Relaxed crystal structures

FeRh (Pm-3m), relaxed in r2SCAN:
{"group": "Pm-3m", "cell": {"a": 2.992}, "sites": [["Fe", "1a", 0, 0, 0], ["Rh", "1b", 0.5, 0.5, 0.5]]}

MnRh (Pm-3m), relaxed in r2SCAN:
{"group": "Pm-3m", "cell": {"a": 3.034}, "sites": [["Mn", "1a", 0, 0, 0], ["Rh", "1b", 0.5, 0.5, 0.5]]}

RhZn (Pm-3m), relaxed in r2SCAN:
{"group": "Pm-3m", "cell": {"a": 2.985}, "sites": [["Zn", "1a", 0, 0, 0], ["Rh", "1b", 0.5, 0.5, 0.5]]}

HfRh (Pm-3m), relaxed in r2SCAN:
{"group": "Pm-3m", "cell": {"a": 3.254}, "sites": [["Hf", "1a", 0, 0, 0], ["Rh", "1b", 0.5, 0.5, 0.5]]}

RhCd (Pm-3m), relaxed in r2SCAN:
{"group": "Pm-3m", "cell": {"a": 3.193}, "sites": [["Cd", "1a", 0, 0, 0], ["Rh", "1b", 0.5, 0.5, 0.5]]}

CrRh (P4/mmm), relaxed in r2SCAN:
{"group": "P4/mmm", "cell": {"a": 2.721, "c": 3.674}, "sites": [["Cr", "1a", 0, 0, 0], ["Rh", "1d", 0.5, 0.5, 0.5]]}

MgRh (Pm-3m), relaxed in r2SCAN:
{"group": "Pm-3m", "cell": {"a": 3.09}, "sites": [["Mg", "1a", 0, 0, 0], ["Rh", "1b", 0.5, 0.5, 0.5]]}

RhHg (Pm-3m), relaxed in r2SCAN:
{"group": "Pm-3m", "cell": {"a": 3.226}, "sites": [["Hg", "1a", 0, 0, 0], ["Rh", "1b", 0.5, 0.5, 0.5]]}

CoRh (Pm-3m), relaxed in r2SCAN:
{"group": "Pm-3m", "cell": {"a": 2.959}, "sites": [["Co", "1a", 0, 0, 0], ["Rh", "1b", 0.5, 0.5, 0.5]]}

Rh3Sn (Pm-3m), relaxed in r2SCAN:
{"group": "Pm-3m", "cell": {"a": 3.924}, "sites": [["Sn", "1a", 0, 0, 0], ["Rh", "3c", 0, 0.5, 0.5]]}

Rh3Sb (Pm-3m), relaxed in r2SCAN:
{"group": "Pm-3m", "cell": {"a": 3.926}, "sites": [["Sb", "1a", 0, 0, 0], ["Rh", "3c", 0, 0.5, 0.5]]}

Rh3Ge (Pm-3m), relaxed in r2SCAN:
{"group": "Pm-3m", "cell": {"a": 3.811}, "sites": [["Ge", "1a", 0, 0, 0], ["Rh", "3c", 0, 0.5, 0.5]]}

Rh3Ga (Pm-3m), relaxed in r2SCAN:
{"group": "Pm-3m", "cell": {"a": 3.806}, "sites": [["Ga", "1a", 0, 0, 0], ["Rh", "3c", 0, 0.5, 0.5]]}
